Relaxed surfaces of CsScP2Se6 (P312)

Miller indices refer to the conventional cell with roughly a = 6.6 Å, c = 8.7 Å. A slab's termination, or an adsorbate's site, needn't be the most stable one. Unless it was free, the lattice is the bulk crystal's, which may come from another functional.

A (0001) slab (4 Cs, 8 P, 4 Sc and 24 Se atoms), relaxed in r2SCAN+rVV10:
40
Lattice="6.6332 0 0 0 11.489 0 0 0 33.7109" pbc="T T F"
Cs 0.01 7.663 8.511
Se 4.616 4.083 10.697
Se 4.007 7.706 10.725
Se 0.864 1.925 10.788
Se 1.241 5.402 10.778
Se 1.267 9.837 10.835
Se 4.541 11.255 10.752
P 6.611 0.035 11.417
P 3.329 5.71 11.382
Sc 6.614 3.784 12.502
Sc 3.331 9.615 12.52
P 3.323 5.741 13.623
P 6.623 0.004 13.654
Se 5.4 5.441 14.25
Se 2.545 7.695 14.239
Se 5.858 1.953 14.31
Se 2.012 4.101 14.256
Se 5.325 9.842 14.289
Se 2.066 11.178 14.295
Cs 0.046 7.664 16.848
Cs 3.271 1.919 16.863
Se 4.625 4.098 19.422
Se 1.251 5.434 19.416
Se 4.092 7.697 19.401
Se 0.772 1.951 19.472
Se 1.304 9.845 19.455
Se 4.55 11.186 19.461
P 3.327 5.749 20.057
P 6.627 11.485 20.088
Sc 6.618 3.871 21.19
Sc 3.336 9.529 21.209
P 3.339 5.78 22.294
P 6.621 11.454 22.329
Se 2.049 4.093 22.876
Se 2.453 7.67 22.923
Se 2.076 11.146 22.933
Se 5.943 1.962 22.986
Se 5.408 5.51 22.959
Se 5.333 9.827 23.014
Cs 3.306 1.918 25.2

A (0001) slab (2 Cs, 4 P, 2 Sc and 12 Se atoms), relaxed in r2SCAN+rVV10 with the first 6 atoms held:
20
Lattice="6.6332 0 0 -3.3166 5.7445 0 0 0 31.1348" pbc="T T F"
Sc 0 3.83 12.523
P 0 0 13.643
Se -0.774 1.95 14.279
Se 2.015 4.099 14.279
Se -1.241 5.44 14.279
Cs 3.317 1.915 16.855
Cs 3.317 1.915 8.461
Se 0.683 1.97 10.693
Se -1.952 4.168 10.693
Se 1.269 5.351 10.693
P 0 0 11.387
Se 0.623 2.002 19
Se -1.894 4.204 19
Se 1.272 5.283 19
P 0 0 19.653
Sc 0 3.83 20.921
P 0 0 21.89
Se -0.954 1.873 22.498
Se 2.171 3.982 22.498
Se -1.217 5.634 22.498
